Relaxed structures from a DFT study of interstitial O in amorphous In-Ga oxide (In:Ga = 1:5)

They can include metastable forms and reference structures, such as a clean host or a free molecule. Learned potentials proposed many of the starting structures, and made any amorphous part.

A periodic cell (Ga60In12O109), relaxed in r2SCAN:
181
Lattice="12.9709 0 0 0 12.9709 0 0 0 12.9709" pbc="T T T"
O 8.364 0.276 0.027
O 5.837 1.753 0.048
O 7.538 8.245 0.139
O 5.782 10.967 0.102
O 9.163 10.694 0.23
Ga 6.505 12.842 0.191
Ga 0.245 3.055 0.347
O 12.848 6.232 0.348
Ga 3.974 1.262 0.374
O 6.266 5.275 0.365
O 2.414 7.62 0.362
Ga 11.827 7.754 0.357
O 12.717 9.367 0.403
Ga 9.08 1.941 0.586
Ga 4.697 6.26 0.553
O 0.086 11.843 0.598
O 10.242 5.447 0.665
O 2.932 12.813 0.712
Ga 1.192 0.317 0.802
O 1.678 4.21 0.771
O 7.996 3.345 1.054
In 5.923 3.415 1.481
O 11.956 3.657 1.555
O 0.466 1.642 1.848
Ga 5 11.006 1.777
O 3.893 2.353 1.897
Ga 11.906 5.497 1.921
O 5.536 12.789 1.871
O 5.011 7.458 2.046
Ga 0.03 10.499 1.992
Ga 9.568 10.719 2.017
O 4.317 4.976 2.129
O 11.307 7.461 2.138
O 9.929 1.745 2.223
Ga 2.797 3.818 2.215
In 8.941 4.83 2.164
In 2.771 8.254 2.327
In 7.034 8.299 2.253
O 3.48 10.222 2.496
Ga 11.781 2.106 2.623
O 11.282 10.749 2.692
O 8.312 6.716 2.762
O 8.952 9.193 2.791
O 6.316 10.21 2.824
O 0.904 9.057 2.873
O 8.7 12.063 2.991
O 0.393 6.059 3.07
O 1.027 11.705 3.129
O 6.291 2.434 3.274
O 11.509 0.429 3.537
O 10.65 5.261 3.475
Ga 9.859 7.653 3.511
In 4.944 0.924 3.572
Ga 4.792 6.329 3.611
Ga 12.773 7.757 3.629
Ga 9.672 0.518 3.738
O 3.042 6.882 3.833
Ga 2.581 11.049 3.931
O 2.13 3.973 3.959
O 7.876 4.505 4.003
Ga 7.269 11.293 3.965
Ga 0.135 12.912 4.212
O 12.114 2.872 4.315
O 3.568 12.52 4.349
Ga 1.603 5.779 4.543
O 6.29 7.445 4.463
O 11.31 8.453 4.49
O 1.328 1.237 4.597
Ga 7.327 2.938 4.668
Ga 7.608 6.133 4.84
In 10.97 10.472 4.773
O 6.399 12.708 4.799
O 8.743 1.685 4.851
Ga 11.318 4.394 4.919
O 3.925 2.124 5.025
O 5.089 5.163 5.016
Ga 0.859 2.954 5.114
O 9.15 7.122 5.249
O 0.775 7.32 5.253
O 7.918 10.239 5.324
Ga 3.879 3.856 5.503
O 2.225 10.308 5.61
O 12.449 11.797 5.568
O 9.784 12.315 5.583
Ga 2.87 0.713 5.688
O 0.056 4.791 5.67
O 5.157 10.302 5.954
O 2.622 5.219 6.164
In 6.646 8.806 6.202
O 6.719 2.32 6.337
Ga 8.001 0.902 6.375
O 10.36 4.246 6.53
Ga 5.69 12.025 6.461
O 7.778 5.501 6.622
Ga 1.469 8.345 6.568
O 10.316 9.889 6.652
O 1.712 12.808 6.818
O 1.609 2.622 6.857
Ga 9.569 6.093 6.853
O 3.277 8.226 6.888
O 0.019 9.447 6.905
Ga 8.754 10.95 6.919
Ga 0.865 11.155 6.903
Ga 11.142 12.652 6.886
O 4.344 0.225 6.956
O 11.683 1.469 7.044
In 4.227 6.354 7.003
O 11.326 6.793 6.997
Ga 3.639 10.046 7.036
Ga 12.866 5.825 7.22
Ga 11.404 8.598 7.334
O 7.367 12.386 7.269
O 4.445 3.868 7.361
Ga 10.453 2.717 7.604
O 5.906 7.398 7.555
O 8.998 1.527 7.834
Ga 5.927 2.943 7.91
O 7.757 9.707 7.924
O 0.947 7.15 8.002
In 0.61 1.078 8.066
O 12.538 12.039 8.11
In 2.337 4.094 8.16
O 2.179 10.439 8.199
O 4.921 10.882 8.296
O 9.893 11.948 8.254
O 0.144 4.62 8.597
In 7.194 6.127 8.584
O 9.189 6.705 8.642
Ga 3.978 0.391 8.74
O 7.179 3.988 8.815
O 3.357 5.83 8.887
O 5.236 1.695 9.155
O 11.168 8.798 9.181
Ga 8.869 0.271 9.34
O 2.334 0.748 9.417
O 10.332 3.129 9.432
In 11.479 10.882 9.444
O 4.326 11.61 9.429
Ga 2.009 6.885 9.493
Ga 7.668 10.068 9.678
O 12.914 1.792 9.887
Ga 8.51 3.238 9.873
Ga 2.198 10.29 10.009
Ga 10.151 7.487 10.107
O 2.298 3.572 10.173
O 7.757 1.612 10.312
Ga 12.652 5.046 10.339
O 2.514 8.429 10.293
O 8.259 11.699 10.377
O 10.279 0.456 10.62
O 10.986 5.828 10.644
O 6.636 6.505 10.599
O 8.581 8.709 10.629
O 6.104 9.681 10.603
O 0.495 10.705 10.553
Ga 1.718 1.862 10.774
Ga 11.307 2.061 10.772
Ga 5.956 1.725 10.929
O 1.091 6.109 10.918
O 5.587 3.66 11.067
Ga 3.746 3.889 11.29
O 8.55 4.473 11.256
Ga 5.064 11.097 11.295
O 10.956 11.022 11.434
O 5.639 12.879 11.426
Ga 6.511 8.109 11.544
Ga 6.82 4.969 11.618
O 3.322 10.401 11.591
O 12.292 3.784 11.661
O 3.434 2.104 11.807
Ga 9.441 12.113 11.829
Ga 10.362 4.579 12.046
Ga 3.289 8.552 11.959
O 10.555 8.04 12.055
Ga 12.628 10.745 12.164
O 0.79 1.529 12.343
O 10.22 2.615 12.266
O 3.49 5.409 12.301
O 4.881 7.792 12.354
Ga 9.069 9.01 12.434
Ga 1.632 5.918 12.747

A periodic cell (Ga60In12O109), relaxed in HSE06:
181
Lattice="12.9709 0 0 0 12.9709 0 0 0 12.9709" pbc="T T T"
O 8.351 0.281 0.025
O 5.826 1.763 0.044
O 7.533 8.258 0.13
O 5.762 10.989 0.097
O 9.183 10.697 0.231
Ga 6.489 12.855 0.189
O 6.256 5.241 0.344
Ga 3.965 1.278 0.37
Ga 0.247 3.052 0.353
O 12.851 6.238 0.363
O 2.426 7.623 0.365
Ga 11.807 7.741 0.367
O 12.668 9.367 0.418
Ga 9.087 1.938 0.595
Ga 4.706 6.243 0.556
O 0.108 11.823 0.6
O 10.241 5.43 0.669
O 2.925 12.829 0.695
Ga 1.186 0.317 0.779
O 1.673 4.213 0.783
O 8.007 3.328 1.109
In 5.93 3.403 1.482
O 11.962 3.645 1.557
O 0.452 1.624 1.833
Ga 5.003 11.01 1.78
O 3.891 2.361 1.892
Ga 11.904 5.483 1.928
O 5.524 12.795 1.869
O 5.033 7.446 2.041
Ga 0.022 10.496 2.001
Ga 9.573 10.717 2.021
O 4.332 4.973 2.127
O 11.295 7.44 2.145
O 9.955 1.694 2.208
Ga 2.808 3.829 2.216
In 8.942 4.841 2.173
In 7.04 8.295 2.242
In 2.775 8.262 2.321
O 3.492 10.217 2.514
Ga 11.788 2.098 2.63
O 11.279 10.765 2.706
O 8.31 6.718 2.76
O 0.904 9.043 2.846
O 8.953 9.186 2.769
O 6.326 10.204 2.803
O 8.703 12.048 3.001
O 0.378 6.052 3.085
O 1.016 11.681 3.16
O 6.263 2.443 3.283
O 10.65 5.218 3.464
Ga 9.863 7.666 3.502
O 11.516 0.442 3.579
In 4.935 0.924 3.571
Ga 4.798 6.333 3.61
Ga 12.777 7.755 3.625
Ga 9.678 0.499 3.739
O 3.044 6.88 3.804
Ga 2.583 11.047 3.943
O 2.137 3.98 3.958
O 7.869 4.505 4.008
Ga 7.266 11.28 3.96
Ga 0.142 12.909 4.228
O 12.137 2.879 4.315
O 3.553 12.53 4.339
Ga 1.608 5.786 4.541
O 6.303 7.443 4.475
O 11.322 8.475 4.466
O 1.329 1.237 4.608
Ga 7.328 2.931 4.655
O 8.723 1.658 4.838
Ga 7.628 6.139 4.838
In 11.001 10.479 4.787
O 6.367 12.685 4.769
Ga 11.332 4.391 4.919
O 3.919 2.127 5.032
O 5.074 5.177 5.019
Ga 0.874 2.96 5.11
O 9.192 7.089 5.223
O 0.796 7.339 5.239
O 7.896 10.228 5.325
Ga 3.883 3.863 5.504
O 2.229 10.317 5.629
O 12.459 11.798 5.588
O 9.801 12.294 5.587
Ga 2.871 0.709 5.687
O 0.059 4.808 5.671
O 5.145 10.3 5.966
O 2.626 5.224 6.161
In 6.62 8.814 6.208
O 6.732 2.335 6.339
Ga 8.004 0.92 6.387
Ga 5.691 12.024 6.441
O 10.378 4.245 6.533
O 7.802 5.527 6.623
Ga 1.471 8.351 6.567
O 10.316 9.878 6.643
Ga 9.588 6.1 6.85
O 1.708 12.82 6.825
O 4.34 0.209 6.95
O 1.587 2.638 6.866
O 3.275 8.236 6.9
O 0.03 9.452 6.924
Ga 8.757 10.945 6.903
Ga 0.873 11.161 6.923
Ga 11.144 12.646 6.896
In 4.212 6.362 7.008
O 11.335 6.807 7.008
O 11.682 1.46 7.062
Ga 3.638 10.054 7.057
Ga 12.866 5.827 7.223
O 7.371 12.386 7.231
Ga 11.412 8.608 7.349
O 4.441 3.87 7.359
O 5.905 7.379 7.54
Ga 10.463 2.718 7.608
O 9.01 1.525 7.834
Ga 5.926 2.956 7.908
O 7.749 9.719 7.919
O 0.949 7.152 7.995
In 0.609 1.084 8.068
O 12.539 12.036 8.125
In 2.338 4.094 8.154
O 2.189 10.457 8.223
O 4.921 10.895 8.31
O 9.897 11.942 8.255
O 0.15 4.642 8.609
In 7.21 6.138 8.572
O 9.197 6.714 8.641
Ga 3.978 0.394 8.731
O 7.181 4.001 8.808
O 3.338 5.832 8.875
O 5.236 1.698 9.14
O 11.166 8.812 9.19
Ga 8.883 0.273 9.341
O 2.339 0.767 9.408
O 10.325 3.129 9.43
O 4.365 11.628 9.414
Ga 1.988 6.87 9.495
In 11.478 10.887 9.453
Ga 7.672 10.074 9.674
O 12.911 1.79 9.884
Ga 8.505 3.239 9.868
Ga 2.169 10.257 10.023
Ga 10.15 7.494 10.111
O 2.309 3.57 10.157
O 7.75 1.615 10.29
Ga 12.64 5.046 10.348
O 2.491 8.406 10.306
O 8.264 11.704 10.37
O 10.269 0.471 10.629
O 6.654 6.509 10.587
O 8.588 8.722 10.626
O 6.117 9.688 10.611
O 0.479 10.678 10.572
O 10.976 5.829 10.652
Ga 1.716 1.87 10.766
Ga 11.305 2.069 10.772
Ga 5.955 1.724 10.911
O 1.085 6.095 10.927
O 5.576 3.657 11.046
Ga 3.741 3.891 11.289
O 8.536 4.457 11.26
Ga 5.063 11.105 11.284
O 10.957 11.053 11.43
O 5.631 12.891 11.426
Ga 6.511 8.108 11.538
Ga 6.807 4.965 11.594
O 3.333 10.377 11.563
O 12.282 3.778 11.659
O 3.418 2.12 11.813
Ga 9.43 12.122 11.829
Ga 10.35 4.574 12.048
Ga 3.299 8.534 11.951
O 10.541 8.037 12.062
Ga 12.608 10.734 12.176
O 0.788 1.538 12.335
O 10.211 2.617 12.266
O 3.483 5.4 12.313
O 4.885 7.767 12.34
Ga 9.063 9.019 12.43
Ga 1.629 5.919 12.756

A periodic cell (Ga60In12O109, charge -1, net moment 1 μB), relaxed in r2SCAN:
181
Lattice="12.9709 0 0 0 12.9709 0 0 0 12.9709" pbc="T T T"
O 8.408 0.275 0.016
O 5.844 1.793 0.007
O 7.522 8.257 0.137
Ga 6.547 12.858 0.111
Ga 4.001 1.248 0.337
Ga 0.239 3.08 0.334
O 12.836 6.215 0.334
Ga 11.857 7.764 0.336
O 9.237 10.678 0.275
O 6.28 5.255 0.352
O 2.45 7.566 0.427
O 12.784 9.355 0.362
Ga 9.105 1.942 0.57
Ga 4.704 6.239 0.554
O 0.097 11.842 0.623
O 2.905 12.829 0.584
O 10.202 5.419 0.655
Ga 1.188 0.337 0.761
O 1.676 4.211 0.781
O 7.997 3.311 1.069
In 5.923 3.393 1.481
O 11.928 3.623 1.532
Ga 4.998 11.009 1.582
O 5.482 12.812 1.746
O 0.489 1.636 1.854
O 3.842 2.28 1.903
Ga 11.839 5.465 1.877
O 3.348 10.367 1.984
Ga 0.087 10.454 1.974
O 4.361 4.878 2.114
O 5.047 7.377 2.071
O 11.282 7.446 2.096
Ga 9.617 10.683 2.074
O 9.957 1.702 2.189
Ga 2.794 3.784 2.218
In 8.878 4.827 2.163
In 7.005 8.298 2.252
In 2.859 8.292 2.398
Ga 11.794 2.077 2.61
O 8.284 6.72 2.741
O 6.287 10.232 2.705
O 11.338 10.668 2.73
O 0.888 8.975 2.842
O 8.929 9.19 2.852
O 8.726 12.039 3.013
O 0.293 5.93 3.084
O 1.039 11.605 3.184
O 6.246 2.371 3.258
O 11.512 0.398 3.532
In 4.844 0.889 3.487
O 10.581 5.224 3.454
Ga 9.826 7.61 3.504
Ga 4.763 6.261 3.616
Ga 12.772 7.661 3.561
Ga 9.669 0.528 3.727
O 2.967 6.648 3.675
Ga 2.654 10.91 3.882
Ga 7.238 11.268 3.884
O 2.122 3.891 3.971
O 7.729 4.512 3.972
O 3.772 9.396 4.01
Ga 0.148 12.866 4.189
O 12.102 2.861 4.302
O 3.551 12.446 4.357
Ga 1.565 5.702 4.526
O 6.246 7.433 4.527
O 11.315 8.295 4.483
O 1.323 1.191 4.609
Ga 7.26 2.908 4.654
O 6.322 12.671 4.683
O 8.752 1.757 4.787
In 11.237 10.296 4.807
Ga 11.304 4.392 4.896
Ga 7.554 6.12 4.875
O 3.934 2.047 5.072
Ga 0.834 2.907 5.115
O 5.036 5.124 5.052
O 9.128 7.068 5.242
O 0.761 7.271 5.218
O 7.718 10.282 5.352
Ga 3.824 3.795 5.527
O 2.034 10.357 5.646
O 12.369 11.857 5.599
Ga 2.863 0.633 5.704
O 0.016 4.783 5.682
O 9.626 12.489 5.705
O 2.579 5.179 6.167
O 6.747 2.25 6.337
In 6.555 8.819 6.279
Ga 8.173 0.899 6.363
Ga 5.726 12.162 6.373
O 10.342 4.252 6.518
Ga 1.374 8.368 6.509
O 10.21 9.871 6.539
O 7.753 5.479 6.64
O 5.163 10.409 6.594
O 3.22 8.204 6.706
O 12.838 9.463 6.777
O 1.675 12.806 6.847
O 1.575 2.645 6.851
Ga 9.546 6.076 6.858
Ga 3.438 10.033 6.898
Ga 8.7 10.982 6.881
Ga 11.093 12.687 6.907
O 4.284 0.095 7.032
O 11.683 1.494 7.045
In 4.178 6.348 6.953
O 11.29 6.806 7.037
Ga 0.807 11.166 6.952
Ga 12.863 5.87 7.205
O 7.348 12.445 7.263
O 4.412 3.815 7.378
Ga 11.288 8.614 7.354
Ga 10.484 2.757 7.628
O 5.847 7.372 7.585
O 9.04 1.556 7.877
Ga 5.902 2.869 7.887
O 7.763 9.732 7.943
O 0.912 7.233 7.997
In 0.605 1.117 8.06
O 12.511 12.061 8.127
In 2.31 4.106 8.178
O 2.125 10.343 8.179
O 9.885 11.925 8.271
O 0.137 4.678 8.598
In 7.153 6.097 8.588
O 9.148 6.72 8.642
O 7.151 3.949 8.791
O 3.308 5.878 8.845
Ga 3.954 0.252 8.851
O 5.233 1.614 9.134
O 11.109 8.851 9.185
Ga 8.888 0.266 9.37
O 2.32 0.89 9.363
O 10.34 3.173 9.445
Ga 2.018 6.996 9.486
In 11.508 10.921 9.492
Ga 7.694 10.075 9.704
O 4.004 11.566 9.671
Ga 8.504 3.238 9.842
O 12.895 1.843 9.87
Ga 2.409 10.453 10.038
Ga 10.119 7.5 10.113
O 2.25 3.642 10.206
O 7.779 1.612 10.315
Ga 12.677 5.108 10.349
O 2.609 8.507 10.294
O 8.307 11.688 10.419
O 6.079 9.683 10.538
O 0.616 10.786 10.539
O 10.316 0.45 10.626
O 10.981 5.857 10.63
O 6.63 6.517 10.596
O 8.581 8.711 10.655
Ga 1.696 1.907 10.771
Ga 11.31 2.079 10.771
Ga 5.96 1.742 10.886
O 1.098 6.202 10.92
O 5.573 3.674 11.012
O 8.538 4.476 11.228
Ga 3.739 3.899 11.286
Ga 5.009 11.127 11.255
O 5.674 12.913 11.378
Ga 6.482 8.136 11.534
O 11.038 11.035 11.477
Ga 6.807 4.971 11.6
O 12.295 3.836 11.657
O 3.406 2.13 11.804
O 3.341 10.368 11.815
Ga 9.501 12.095 11.862
Ga 10.354 4.594 12.015
Ga 3.273 8.55 12.03
O 10.556 8.043 12.061
Ga 12.752 10.76 12.145
O 10.223 2.632 12.245
O 0.729 1.549 12.32
O 3.494 5.399 12.308
O 4.889 7.776 12.378
Ga 9.069 9.002 12.466
Ga 1.642 5.934 12.764
O 5.927 10.992 12.959

A periodic cell (Ga60In12O109, charge -1, net moment 1 μB), relaxed in HSE06:
181
Lattice="12.9709 0 0 0 12.9709 0 0 0 12.9709" pbc="T T T"
O 8.397 0.282 0.014
O 5.831 1.801 0.015
O 7.517 8.272 0.125
Ga 6.534 12.873 0.12
Ga 3.988 1.274 0.332
Ga 0.242 3.078 0.339
O 6.272 5.227 0.332
O 12.836 6.223 0.343
Ga 11.84 7.757 0.341
O 9.254 10.681 0.266
O 2.456 7.567 0.422
O 12.737 9.361 0.369
Ga 9.109 1.943 0.572
Ga 4.712 6.223 0.554
O 0.121 11.829 0.619
O 2.91 12.85 0.582
Ga 1.19 0.337 0.746
O 10.201 5.404 0.661
O 1.672 4.216 0.791
O 8.007 3.297 1.122
In 5.93 3.386 1.485
O 11.936 3.618 1.535
Ga 5.002 11.017 1.595
O 0.477 1.621 1.84
O 5.497 12.812 1.768
O 3.837 2.287 1.904
Ga 11.841 5.457 1.882
O 3.362 10.364 2.012
Ga 0.075 10.456 1.976
O 4.375 4.875 2.11
O 5.064 7.368 2.065
O 11.273 7.432 2.1
Ga 9.614 10.683 2.068
O 9.984 1.661 2.167
Ga 2.804 3.797 2.219
In 8.884 4.835 2.174
In 7.011 8.294 2.237
In 2.854 8.297 2.386
Ga 11.804 2.074 2.618
O 8.282 6.721 2.738
O 6.297 10.221 2.699
O 11.329 10.686 2.737
O 0.886 8.969 2.812
O 8.931 9.181 2.826
O 8.729 12.024 3.025
O 0.283 5.933 3.093
O 1.021 11.59 3.204
O 6.214 2.392 3.276
O 10.586 5.196 3.447
In 4.839 0.893 3.49
Ga 9.831 7.618 3.494
O 11.513 0.417 3.573
Ga 4.765 6.268 3.613
O 2.968 6.647 3.643
Ga 12.777 7.666 3.556
Ga 9.67 0.521 3.713
Ga 2.651 10.913 3.879
Ga 7.233 11.258 3.886
O 2.126 3.9 3.969
O 7.739 4.511 3.983
O 3.761 9.385 4.019
Ga 0.147 12.861 4.207
O 12.124 2.873 4.302
O 3.541 12.454 4.344
Ga 1.569 5.713 4.524
O 6.257 7.431 4.54
O 11.324 8.32 4.461
O 1.321 1.188 4.613
Ga 7.263 2.905 4.651
O 6.3 12.649 4.678
O 8.732 1.73 4.769
In 11.235 10.306 4.807
Ga 11.321 4.396 4.896
Ga 7.569 6.125 4.872
O 5.023 5.138 5.05
O 3.922 2.048 5.079
Ga 0.852 2.91 5.109
O 9.158 7.046 5.221
O 0.784 7.296 5.194
O 7.711 10.272 5.354
Ga 3.83 3.8 5.528
O 12.364 11.848 5.61
Ga 2.861 0.624 5.7
O 0.019 4.808 5.684
O 2.041 10.369 5.652
O 9.624 12.481 5.722
O 2.584 5.182 6.162
O 6.759 2.258 6.338
In 6.545 8.822 6.284
Ga 8.175 0.892 6.36
Ga 5.723 12.152 6.371
O 10.36 4.251 6.519
Ga 1.369 8.36 6.516
O 10.216 9.871 6.533
O 7.773 5.5 6.641
O 5.157 10.399 6.595
O 3.21 8.205 6.718
O 12.852 9.463 6.799
O 1.66 12.818 6.845
O 1.548 2.663 6.859
Ga 9.559 6.08 6.853
Ga 3.433 10.03 6.899
Ga 8.702 10.98 6.876
Ga 11.092 12.678 6.919
O 4.274 0.071 7.031
In 4.167 6.354 6.955
O 11.294 6.817 7.04
Ga 0.814 11.169 6.961
O 11.677 1.482 7.062
Ga 12.851 5.862 7.219
O 7.345 12.441 7.246
O 4.41 3.814 7.374
Ga 11.295 8.623 7.357
Ga 10.482 2.752 7.624
O 5.85 7.354 7.567
O 9.043 1.549 7.869
Ga 5.902 2.874 7.883
O 7.756 9.741 7.942
O 0.909 7.222 7.994
In 0.599 1.123 8.06
O 12.513 12.053 8.133
In 2.31 4.109 8.168
O 2.138 10.356 8.185
O 9.891 11.919 8.28
O 0.137 4.688 8.613
In 7.167 6.104 8.577
O 9.155 6.724 8.64
Ga 3.943 0.252 8.847
O 7.149 3.96 8.784
O 3.293 5.879 8.831
O 5.228 1.611 9.12
O 11.111 8.856 9.185
Ga 8.895 0.269 9.366
O 2.313 0.899 9.354
O 10.327 3.169 9.437
Ga 2.006 6.988 9.486
In 11.519 10.915 9.493
Ga 7.694 10.082 9.703
O 3.992 11.581 9.691
Ga 8.496 3.24 9.837
O 12.888 1.836 9.87
Ga 2.409 10.445 10.045
Ga 10.119 7.505 10.112
O 2.262 3.638 10.185
O 7.767 1.615 10.292
O 2.602 8.495 10.292
Ga 12.668 5.109 10.361
O 8.307 11.694 10.412
O 6.088 9.693 10.55
O 10.298 0.469 10.634
O 10.974 5.858 10.638
O 6.645 6.519 10.584
O 8.587 8.723 10.647
O 0.616 10.765 10.55
Ga 1.692 1.915 10.76
Ga 11.301 2.088 10.766
Ga 5.955 1.739 10.869
O 1.097 6.193 10.925
O 5.565 3.668 10.997
O 8.525 4.464 11.23
Ga 3.734 3.901 11.279
Ga 5.004 11.136 11.262
O 5.67 12.927 11.386
Ga 6.479 8.134 11.527
O 11.045 11.068 11.465
Ga 6.795 4.968 11.579
O 12.288 3.832 11.658
O 3.397 2.143 11.8
O 3.35 10.346 11.806
Ga 9.492 12.106 11.856
Ga 10.343 4.593 12.017
Ga 3.281 8.533 12.017
O 10.542 8.04 12.065
Ga 12.742 10.755 12.148
O 10.215 2.64 12.242
O 0.74 1.56 12.317
O 3.489 5.388 12.317
O 4.89 7.749 12.362
Ga 9.063 9.012 12.457
Ga 1.64 5.936 12.772
O 5.909 11.016 12.965

A periodic cell (Ga60In12O109, charge -2), relaxed in r2SCAN:
181
Lattice="12.9709 0 0 0 12.9709 0 0 0 12.9709" pbc="T T T"
O 8.384 0.262 0.009
O 7.534 8.265 0.125
Ga 6.517 12.828 0.06
O 9.285 10.679 0.298
Ga 3.986 1.232 0.352
Ga 0.224 3.11 0.362
O 6.248 5.263 0.357
O 12.848 6.232 0.412
Ga 11.843 7.765 0.377
O 12.803 9.346 0.374
O 2.49 7.558 0.495
Ga 9.069 1.934 0.573
Ga 4.68 6.27 0.572
O 0.005 11.854 0.592
O 2.834 12.864 0.573
O 10.189 5.428 0.666
Ga 1.117 0.334 0.764
O 1.676 4.221 0.819
O 7.975 3.326 1.046
In 5.905 3.393 1.465
Ga 4.941 10.984 1.518
O 11.941 3.679 1.581
O 5.405 12.809 1.676
O 3.245 10.385 1.789
O 0.449 1.645 1.869
O 3.866 2.306 1.899
Ga 11.848 5.524 1.957
Ga 0.075 10.441 1.961
O 4.352 4.902 2.145
O 5.053 7.388 2.098
O 11.246 7.442 2.114
Ga 9.647 10.681 2.112
O 9.917 1.74 2.206
Ga 2.801 3.795 2.25
In 8.882 4.82 2.169
In 7.011 8.302 2.234
In 2.93 8.364 2.468
Ga 11.756 2.107 2.616
O 6.289 10.25 2.628
O 8.273 6.713 2.767
O 8.924 9.179 2.834
O 11.361 10.636 2.782
O 0.901 9.004 2.928
O 1.03 11.695 3.046
O 8.729 12.04 3.01
O 6.278 2.359 3.234
O 0.301 5.991 3.204
O 11.492 0.4 3.492
In 4.879 0.885 3.469
O 10.575 5.219 3.492
Ga 9.835 7.619 3.503
Ga 4.764 6.266 3.647
Ga 9.66 0.523 3.746
O 2.973 6.697 3.738
Ga 2.666 10.975 3.652
Ga 12.876 7.694 3.78
Ga 7.233 11.238 3.856
O 2.122 3.906 3.995
O 7.726 4.508 3.971
O 3.838 9.503 4.04
Ga 0.145 12.896 4.128
O 12.094 2.842 4.322
O 3.542 12.476 4.272
O 11.316 8.261 4.516
Ga 1.602 5.734 4.62
O 6.237 7.422 4.558
O 1.318 1.178 4.662
Ga 7.26 2.907 4.654
O 6.32 12.64 4.652
O 8.751 1.766 4.795
Ga 11.309 4.377 4.927
Ga 7.563 6.121 4.868
In 11.413 10.26 4.877
O 3.935 2.043 5.046
Ga 0.835 2.911 5.137
O 5.03 5.105 5.067
O 9.11 7.103 5.264
O 7.758 10.277 5.324
Ga 3.824 3.772 5.545
O 0.792 7.258 5.495
O 1.998 10.48 5.504
O 12.427 11.929 5.587
Ga 2.895 0.599 5.688
O 0.022 4.752 5.702
O 9.645 12.533 5.716
Ga 3.642 9.67 5.841
O 2.588 5.148 6.21
O 6.749 2.25 6.336
In 6.674 8.789 6.325
Ga 5.737 12.09 6.347
Ga 8.178 0.908 6.376
O 10.327 4.24 6.53
O 10.199 9.886 6.506
O 5.202 10.33 6.503
O 7.763 5.464 6.637
O 3.221 8.111 6.669
O 12.756 9.484 6.657
O 1.58 2.64 6.868
Ga 9.548 6.067 6.863
Ga 1.399 8.492 6.904
Ga 8.728 11.012 6.85
Ga 0.916 11.185 6.93
Ga 11.127 12.705 6.902
O 4.37 0.14 6.979
In 4.214 6.306 6.984
O 11.283 6.797 7.044
O 1.808 12.81 6.959
O 11.696 1.517 7.064
Ga 12.924 5.957 7.154
O 7.357 12.428 7.235
Ga 11.248 8.611 7.327
O 4.419 3.809 7.393
O 5.882 7.348 7.602
Ga 10.49 2.763 7.656
O 9.037 1.564 7.898
Ga 5.894 2.837 7.892
O 7.813 9.749 7.942
In 0.619 1.117 8.075
O 1.851 10.04 8.121
O 12.547 12.079 8.097
In 2.292 4.092 8.198
O 0.854 7.255 8.194
O 9.916 11.94 8.272
O 0.142 4.718 8.574
In 7.165 6.062 8.604
O 9.145 6.722 8.645
Ga 3.909 0.213 8.777
O 7.15 3.924 8.794
O 3.314 5.853 8.871
O 5.207 1.589 9.123
O 11.103 8.848 9.159
Ga 8.915 0.263 9.382
O 2.333 0.927 9.384
O 10.335 3.172 9.473
In 11.573 10.902 9.456
Ga 2.038 6.933 9.591
O 3.918 11.514 9.576
Ga 7.711 10.081 9.704
O 12.893 1.859 9.877
Ga 8.495 3.22 9.861
Ga 2.369 10.34 9.899
Ga 10.127 7.508 10.11
O 2.231 3.658 10.231
O 7.764 1.596 10.323
Ga 12.663 5.106 10.331
O 2.621 8.455 10.357
O 8.312 11.694 10.424
O 6.082 9.685 10.507
O 0.601 10.75 10.527
O 10.973 5.864 10.635
O 6.626 6.52 10.608
O 10.32 0.462 10.659
O 8.597 8.721 10.657
Ga 1.69 1.917 10.799
Ga 11.321 2.089 10.807
Ga 5.93 1.731 10.869
O 5.557 3.678 11.005
O 1.08 6.163 10.992
O 8.524 4.474 11.234
Ga 4.951 11.117 11.182
Ga 3.727 3.909 11.303
O 5.622 12.895 11.33
O 11.026 11.006 11.433
Ga 6.472 8.151 11.531
Ga 6.792 4.972 11.611
O 12.272 3.852 11.668
O 3.379 2.153 11.841
O 3.306 10.387 11.757
Ga 9.517 12.085 11.867
Ga 10.345 4.601 12.031
O 10.576 8.053 12.066
Ga 3.26 8.599 12.097
Ga 12.734 10.741 12.13
O 0.679 1.579 12.333
O 10.218 2.635 12.276
O 3.489 5.41 12.325
O 4.89 7.812 12.405
Ga 9.086 9.013 12.469
Ga 1.644 5.946 12.822
O 5.835 1.778 12.944
O 5.895 10.978 12.904
